Relaxed structures from a DFT study of Si on W's site at the 1/2⟨111⟩ edge dislocation in W (Im-3m)

They can include metastable forms and reference structures, such as a clean host or a free molecule. Learned potentials proposed many of the starting structures, and made any amorphous part.

The defect in the dipole's cell (SiW608), relaxed in PBEsol with the first 430 atoms held:
609
Lattice="39.8148 0 0 0.4843 31.2347 -2.5757 0 0 7.7272" pbc="T T T"
W 19.298 15.622 -1.289
W 0.711 15.689 -1.291
W 3.355 15.82 -1.294
W 16.659 15.759 -1.286
W 6.01 15.929 -1.294
W 14.012 15.882 -1.284
W 8.679 15.984 -1.291
W 11.351 15.967 -1.287
W 0.592 20.234 -1.29
W 19.429 20.182 -1.291
W 3.272 20.339 -1.292
W 16.762 20.297 -1.286
W 5.967 20.417 -1.292
W 11.377 20.444 -1.288
W 14.076 20.389 -1.286
W 8.672 20.455 -1.29
W 3.152 24.807 -1.289
W 16.925 24.777 -1.291
W 5.909 24.88 -1.291
W 8.663 24.918 -1.29
W 11.415 24.911 -1.289
W 14.168 24.861 -1.289
W 19.92 29.047 -1.291
W 40.011 29.091 -1.287
W 3.028 29.21 -1.289
W 17.08 29.177 -1.29
W 5.849 29.31 -1.29
W 14.257 29.289 -1.29
W 8.653 29.368 -1.291
W 11.45 29.361 -1.29
W 5.374 9.097 -0.057
W 7.901 9.272 -0.063
W 0.574 0.068 -0.001
W 17.627 0.074 -0.002
W 3.426 0.197 -0.001
W 14.772 0.211 -0.003
W 6.273 0.311 -0.003
W 11.928 0.324 0
W 9.102 0.365 -0.002
W 26.237 4.12 -0.001
W 29.012 4.095 0
W 31.789 4.123 0.001
W 23.455 4.192 0
W 34.573 4.195 0
W 20.657 4.295 0.002
W 37.372 4.295 -0.003
W 0.37 4.408 -0.006
W 17.84 4.415 0.005
W 3.21 4.536 -0.01
W 14.991 4.553 0.006
W 6.105 4.687 -0.01
W 12.079 4.715 -0.001
W 9.093 4.819 0
W 23.569 8.638 -0.002
W 26.292 8.576 -0.002
W 29.019 8.553 -0.001
W 31.748 8.574 0.001
W 34.474 8.634 0.002
W 20.855 8.729 0.001
W 37.193 8.722 -0.002
W 18.154 8.838 0.008
W 39.901 8.827 -0.008
W 2.76 8.949 -0.023
W 15.489 8.968 0.026
W 10.375 9.293 0.041
W 29.024 13.022 -0.001
W 31.713 13.048 0.002
W 23.664 13.137 -0.005
W 26.338 13.055 -0.004
W 34.39 13.124 0.003
W 37.052 13.234 0.002
W 21.007 13.252 -0.003
W 18.364 13.384 -0.001
W 39.701 13.363 0
W 2.523 13.502 -0.004
W 15.731 13.528 0.002
W 5.157 13.643 -0.005
W 7.801 13.742 -0.004
W 13.098 13.666 0.002
W 10.452 13.753 0
W 21.111 17.813 -0.002
W 18.472 17.949 0.001
W 39.592 17.923 -0.003
W 2.43 18.047 -0.005
W 5.097 18.148 -0.005
W 15.82 18.071 0.002
W 7.779 18.21 -0.003
W 10.468 18.217 0
W 13.151 18.166 0.002
W 18.644 22.481 -0.005
W 2.308 22.552 -0.002
W 5.031 22.632 -0.004
W 15.933 22.578 -0.001
W 7.758 22.681 -0.003
W 10.486 22.687 -0.001
W 13.212 22.651 0
W 18.875 26.91 -0.005
W 2.158 26.983 0
W 16.072 27.02 -0.002
W 4.952 27.076 -0.002
W 7.733 27.134 -0.003
W 10.508 27.145 -0.002
W 13.285 27.104 -0.001
W 38.972 31.217 -0.001
W 12.895 9.13 0.063
W 7.845 6.914 1.249
W 22.458 2.027 1.288
W 36.509 2.071 1.286
W 19.623 2.152 1.289
W 39.346 2.193 1.285
W 2.385 2.325 1.284
W 16.77 2.29 1.288
W 13.895 2.44 1.286
W 5.261 2.468 1.286
W 8.141 2.579 1.282
W 11.014 2.568 1.288
W 28.098 6.325 1.287
W 30.85 6.332 1.288
W 22.591 6.436 1.289
W 25.346 6.362 1.287
W 33.605 6.383 1.288
W 19.829 6.534 1.292
W 36.365 6.465 1.286
W 17.058 6.646 1.3
W 39.13 6.564 1.281
W 2.091 6.674 1.271
W 4.908 6.789 1.259
W 14.248 6.765 1.31
W 11.331 6.902 1.325
W 25.418 10.831 1.284
W 28.12 10.79 1.286
W 30.826 10.796 1.288
W 33.528 10.847 1.29
W 22.728 10.913 1.284
W 36.219 10.936 1.29
W 20.054 11.022 1.287
W 38.894 11.047 1.287
W 17.401 11.149 1.293
W 1.731 11.175 1.279
W 4.355 11.326 1.27
W 14.775 11.3 1.302
W 6.958 11.479 1.267
W 9.565 11.543 1.288
W 12.173 11.461 1.306
W 22.818 15.442 1.283
W 20.178 15.576 1.285
W 38.766 15.598 1.287
W 1.592 15.734 1.284
W 17.539 15.714 1.289
W 14.896 15.844 1.292
W 4.239 15.86 1.281
W 12.24 15.945 1.29
W 6.899 15.955 1.283
W 9.57 15.986 1.287
W 1.483 20.271 1.284
W 17.653 20.261 1.288
W 4.169 20.369 1.283
W 6.868 20.435 1.285
W 12.278 20.431 1.289
W 14.973 20.361 1.29
W 9.574 20.457 1.287
W 1.309 24.746 1.289
W 17.845 24.745 1.283
W 4.072 24.835 1.286
W 15.086 24.836 1.286
W 6.828 24.898 1.285
W 9.58 24.921 1.286
W 12.332 24.899 1.287
W 1.141 29.131 1.288
W 18.025 29.135 1.285
W 3.97 29.246 1.286
W 6.786 29.336 1.285
W 12.383 29.343 1.285
W 15.196 29.255 1.286
W 9.586 29.374 1.285
W 3.644 8.994 2.544
W 6.228 9.16 2.504
W 8.746 9.3 2.54
W 18.579 0.028 2.575
W 1.525 0.112 2.575
W 4.377 0.238 2.574
W 15.724 0.166 2.573
W 7.218 0.338 2.571
W 12.874 0.291 2.574
W 10.042 0.362 2.574
W 27.163 4.106 2.575
W 29.937 4.099 2.576
W 32.716 4.143 2.576
W 24.384 4.164 2.575
W 35.505 4.226 2.575
W 21.591 4.258 2.577
W 38.308 4.331 2.572
W 1.313 4.449 2.568
W 18.781 4.373 2.579
W 15.946 4.505 2.583
W 4.167 4.583 2.566
W 7.089 4.737 2.574
W 13.058 4.661 2.581
W 10.076 4.81 2.566
W 24.476 8.614 2.573
W 27.2 8.563 2.574
W 29.928 8.555 2.576
W 32.656 8.59 2.577
W 21.758 8.696 2.575
W 35.381 8.661 2.577
W 19.052 8.8 2.581
W 38.098 8.755 2.572
W 0.982 8.865 2.564
W 16.375 8.921 2.593
W 13.754 9.07 2.625
W 11.222 9.255 2.642
W 27.232 13.038 2.573
W 29.921 13.024 2.576
W 24.554 13.105 2.571
W 32.607 13.068 2.578
W 21.891 13.211 2.572
W 35.28 13.158 2.579
W 19.244 13.339 2.574
W 37.936 13.276 2.577
W 0.766 13.408 2.574
W 16.608 13.479 2.577
W 3.401 13.55 2.571
W 13.976 13.623 2.578
W 6.037 13.683 2.571
W 11.336 13.732 2.577
W 8.685 13.758 2.573
W 19.353 17.905 2.576
W 0.66 17.966 2.572
W 16.705 18.033 2.577
W 3.317 18.084 2.57
W 14.043 18.138 2.578
W 5.99 18.174 2.571
W 8.675 18.219 2.573
W 11.364 18.205 2.576
W 16.838 22.548 2.574
W 3.215 22.581 2.572
W 14.12 22.63 2.576
W 5.939 22.653 2.572
W 8.667 22.688 2.573
W 11.395 22.68 2.575
W 3.09 27.016 2.574
W 17.005 26.986 2.572
W 5.88 27.1 2.573
W 8.658 27.144 2.573
W 11.433 27.137 2.574
W 14.212 27.08 2.574
W 20.015 31.216 2.575
W 3.022 6.712 3.841
W 5.87 6.835 3.829
W 5.223 11.382 3.842
W 7.826 11.514 3.846
W 20.57 2.109 3.864
W 37.454 2.111 3.861
W 0.48 2.236 3.86
W 17.724 2.243 3.864
W 3.342 2.372 3.86
W 14.856 2.39 3.862
W 6.223 2.512 3.862
W 11.973 2.532 3.86
W 9.099 2.584 3.859
W 26.263 6.345 3.862
W 29.015 6.322 3.863
W 31.768 6.345 3.864
W 23.51 6.408 3.863
W 34.524 6.407 3.863
W 20.75 6.499 3.866
W 37.286 6.497 3.86
W 0.238 6.599 3.854
W 17.984 6.607 3.872
W 15.193 6.724 3.884
W 8.96 6.919 3.85
W 12.319 6.864 3.899
W 26.318 10.813 3.861
W 29.022 10.786 3.862
W 31.728 10.808 3.864
W 23.624 10.882 3.859
W 34.427 10.874 3.866
W 20.943 10.983 3.861
W 37.113 10.971 3.865
W 18.283 11.105 3.866
W 39.78 11.088 3.86
W 2.609 11.222 3.852
W 15.648 11.246 3.874
W 13.041 11.413 3.883
W 10.437 11.53 3.874
W 21.058 15.53 3.86
W 37.005 15.508 3.865
W 39.646 15.643 3.862
W 18.419 15.668 3.863
W 2.473 15.778 3.858
W 15.778 15.802 3.867
W 5.124 15.897 3.857
W 13.127 15.916 3.867
W 7.788 15.974 3.86
W 10.46 15.981 3.864
W 18.542 20.222 3.863
W 2.377 20.306 3.859
W 15.868 20.331 3.865
W 5.068 20.395 3.859
W 7.77 20.447 3.861
W 13.178 20.412 3.865
W 10.476 20.453 3.863
W 18.767 24.71 3.857
W 2.231 24.778 3.863
W 16.005 24.808 3.861
W 4.99 24.859 3.861
W 7.746 24.911 3.861
W 10.498 24.919 3.862
W 13.25 24.882 3.862
W 18.971 29.092 3.86
W 2.086 29.171 3.863
W 16.137 29.217 3.861
W 4.91 29.28 3.861
W 13.319 29.319 3.861
W 7.72 29.356 3.861
W 10.518 29.371 3.861
W 16.676 0.12 5.149
W 5.325 0.277 5.149
W 13.822 0.253 5.149
W 8.161 0.356 5.148
W 36.438 4.259 5.149
W 39.246 4.369 5.146
W 2.259 4.491 5.142
W 5.133 4.634 5.141
W 11.078 4.768 5.137
W 25.384 8.593 5.149
W 39.001 8.79 5.146
W 1.873 8.905 5.135
W 4.513 9.043 5.108
W 7.064 9.223 5.073
W 28.128 13.027 5.149
W 25.445 13.078 5.147
W 22.777 13.173 5.147
W 20.125 13.295 5.148
W 1.645 13.455 5.149
W 4.278 13.598 5.146
W 6.918 13.717 5.147
W 1.544 18.008 5.147
W 4.206 18.118 5.146
W 6.884 18.195 5.147
W 17.742 22.515 5.148
W 4.122 22.608 5.147
W 6.848 22.669 5.148
W 17.939 26.949 5.147
W 6.806 27.119 5.148
W 9.583 27.148 5.149
W 15.141 27.052 5.149
W 39.438 0.025 5.15
W 2.475 0.155 5.151
W 10.984 0.347 5.151
W 25.311 4.14 5.151
W 28.088 4.098 5.151
W 30.863 4.108 5.152
W 22.524 4.224 5.152
W 33.644 4.167 5.151
W 19.72 4.334 5.154
W 16.896 4.459 5.158
W 14.028 4.606 5.156
W 8.095 4.783 5.159
W 28.11 8.556 5.15
W 30.838 8.562 5.152
W 33.565 8.611 5.153
W 22.663 8.666 5.15
W 36.287 8.69 5.151
W 19.952 8.763 5.154
W 17.263 8.878 5.163
W 14.616 9.017 5.187
W 12.057 9.2 5.225
W 9.556 9.3 5.156
W 30.817 13.033 5.152
W 33.499 13.094 5.154
W 36.167 13.195 5.154
W 38.819 13.319 5.152
W 17.486 13.431 5.151
W 14.854 13.577 5.154
W 12.218 13.703 5.154
W 9.568 13.762 5.15
W 20.233 17.86 5.15
W 17.589 17.992 5.153
W 14.932 18.106 5.154
W 9.572 18.221 5.15
W 12.259 18.189 5.153
W 1.403 22.52 5.151
W 15.027 22.606 5.151
W 9.577 22.69 5.15
W 12.304 22.668 5.151
W 1.223 26.947 5.152
W 4.022 27.047 5.15
W 12.358 27.123 5.15
W 20.968 31.17 5.151
W 21.515 2.067 6.44
W 18.675 2.197 6.44
W 38.399 2.151 6.436
W 1.431 2.28 6.436
W 15.814 2.339 6.439
W 4.301 2.42 6.437
W 12.933 2.49 6.436
W 7.182 2.55 6.436
W 10.057 2.582 6.439
W 27.181 6.332 6.438
W 29.933 6.325 6.439
W 24.428 6.383 6.439
W 32.686 6.362 6.44
W 35.444 6.435 6.438
W 21.671 6.467 6.441
W 38.208 6.53 6.435
W 1.163 6.636 6.426
W 18.907 6.569 6.446
W 3.961 6.749 6.413
W 6.849 6.882 6.393
W 27.219 10.799 6.437
W 29.924 10.788 6.439
W 32.629 10.825 6.441
W 21.835 10.947 6.436
W 24.52 10.855 6.435
W 35.324 10.903 6.442
W 38.005 11.008 6.439
W 0.849 11.131 6.433
W 19.167 11.063 6.44
W 16.523 11.196 6.447
W 3.483 11.273 6.424
W 6.089 11.435 6.417
W 8.694 11.537 6.429
W 21.938 15.485 6.435
W 37.886 15.553 6.44
W 16.128 6.685 6.456
W 13.293 6.811 6.466
W 10.273 6.922 6.451
W 13.906 11.357 6.457
W 11.304 11.501 6.455
W 29.901 19.728 -1.274
W 27.304 19.77 -1.294
W 32.509 19.808 -1.267
W 24.693 19.889 -1.302
W 22.074 20.046 -1.295
W 35.12 19.962 -1.276
W 37.751 20.108 -1.285
W 28.264 24.324 -1.274
W 31.759 24.345 -1.252
W 25.284 24.432 -1.312
W 34.64 24.487 -1.272
W 22.458 24.557 -1.303
W 37.436 24.605 -1.277
W 0.389 24.713 -1.286
W 19.687 24.674 -1.296
W 28.535 28.649 -1.301
W 31.409 28.682 -1.293
W 25.66 28.753 -1.291
W 34.289 28.817 -1.292
W 22.776 28.908 -1.29
W 37.161 28.962 -1.288
W 26.543 22.061 -0.052
W 26.384 17.549 -0.002
W 29.029 17.497 0.002
W 31.676 17.532 0.004
W 34.317 17.642 0.002
W 23.744 17.667 -0.002
W 36.953 17.783 0.001
W 29.054 22.05 0.037
W 23.976 22.223 -0.028
W 34.106 22.185 0.036
W 36.733 22.333 0.013
W 21.331 22.365 -0.011
W 39.414 22.451 0.003
W 27.472 26.482 0.013
W 30.505 26.453 -0.035
W 24.55 26.643 -0.008
W 33.467 26.601 0.002
W 36.337 26.749 0.004
W 21.695 26.785 -0.007
W 39.165 26.874 0.002
W 27.612 30.891 -0.004
W 30.43 30.875 -0.001
W 24.772 30.991 -0.001
W 33.264 30.959 -0.003
W 21.919 31.125 0.001
W 36.117 31.086 -0.004
W 31.565 21.995 0.058
Si 29.823 24.331 1.232
W 25.279 1.922 1.286
W 28.079 1.869 1.287
W 30.873 1.883 1.286
W 33.683 1.96 1.287
W 25.472 15.331 1.284
W 28.137 15.268 1.286
W 30.806 15.274 1.291
W 33.47 15.347 1.292
W 36.122 15.463 1.291
W 28.169 19.742 1.277
W 25.558 19.831 1.271
W 30.77 19.752 1.311
W 33.382 19.848 1.308
W 22.949 19.996 1.278
W 35.995 20.012 1.297
W 20.313 20.138 1.284
W 38.635 20.151 1.289
W 26.222 24.375 1.261
W 32.769 24.385 1.316
W 23.398 24.518 1.27
W 35.578 24.527 1.305
W 20.608 24.636 1.279
W 38.362 24.643 1.294
W 29.489 28.637 1.285
W 26.612 28.713 1.284
W 32.371 28.724 1.283
W 23.734 28.858 1.286
W 35.25 28.866 1.285
W 20.869 29.002 1.286
W 38.113 29.006 1.288
W 27.368 21.976 2.537
W 24.838 22.171 2.54
W 27.265 17.522 2.575
W 29.911 17.498 2.579
W 24.624 17.624 2.574
W 32.558 17.562 2.58
W 35.197 17.686 2.578
W 21.99 17.764 2.574
W 37.832 17.831 2.575
W 29.873 22.052 2.576
W 32.399 22.07 2.638
W 34.972 22.238 2.604
W 22.219 22.32 2.561
W 19.543 22.442 2.57
W 37.623 22.375 2.584
W 0.501 22.486 2.577
W 28.496 26.404 2.575
W 31.499 26.486 2.56
W 25.518 26.586 2.568
W 22.642 26.74 2.568
W 34.431 26.654 2.581
W 37.281 26.792 2.579
W 19.812 26.871 2.571
W 40.103 26.911 2.577
W 25.723 30.95 2.575
W 28.552 30.87 2.571
W 31.373 30.896 2.573
W 34.215 30.998 2.572
W 22.87 31.08 2.576
W 37.068 31.129 2.573
W 26.431 19.793 3.85
W 27.21 24.33 3.84
W 24.33 24.477 3.849
W 21.532 24.598 3.85
W 27.582 28.654 3.849
W 26.212 1.899 3.863
W 29.01 1.866 3.863
W 31.808 1.904 3.862
W 23.401 1.989 3.863
W 34.622 1.994 3.863
W 26.359 15.304 3.86
W 29.027 15.264 3.864
W 31.696 15.29 3.867
W 23.702 15.401 3.859
W 34.356 15.382 3.869
W 29.038 19.724 3.862
W 31.634 19.78 3.88
W 23.822 19.945 3.853
W 34.247 19.909 3.88
W 21.195 20.093 3.859
W 36.871 20.062 3.87
W 39.52 20.193 3.863
W 30.765 24.318 3.864
W 33.693 24.444 3.891
W 36.511 24.565 3.876
W 39.282 24.678 3.868
W 30.453 28.651 3.862
W 24.696 28.805 3.862
W 33.324 28.76 3.858
W 36.207 28.916 3.863
W 21.823 28.956 3.861
W 39.062 29.049 3.864
W 22.867 17.717 5.149
W 38.712 17.877 5.15
W 28.224 21.968 5.122
W 25.698 22.111 5.109
W 23.103 22.274 5.132
W 20.439 22.404 5.143
W 29.489 26.398 5.14
W 26.499 26.525 5.147
W 23.595 26.694 5.145
W 20.752 26.829 5.145
W 26.667 30.917 5.148
W 29.49 30.864 5.147
W 32.319 30.925 5.148
W 35.165 31.041 5.148
W 38.021 31.173 5.15
W 28.146 17.505 5.152
W 30.795 17.512 5.156
W 25.504 17.585 5.151
W 33.437 17.601 5.153
W 36.074 17.736 5.154
W 30.709 21.973 5.205
W 33.24 22.131 5.201
W 35.846 22.289 5.17
W 38.516 22.414 5.157
W 32.487 26.541 5.153
W 35.384 26.703 5.156
W 38.225 26.834 5.154
W 23.823 31.034 5.152
W 27.146 1.88 6.438
W 29.941 1.871 6.438
W 32.743 1.929 6.438
W 24.339 1.955 6.438
W 35.565 2.031 6.438
W 27.247 15.281 6.437
W 29.916 15.266 6.44
W 32.583 15.317 6.444
W 24.586 15.364 6.434
W 35.24 15.42 6.443
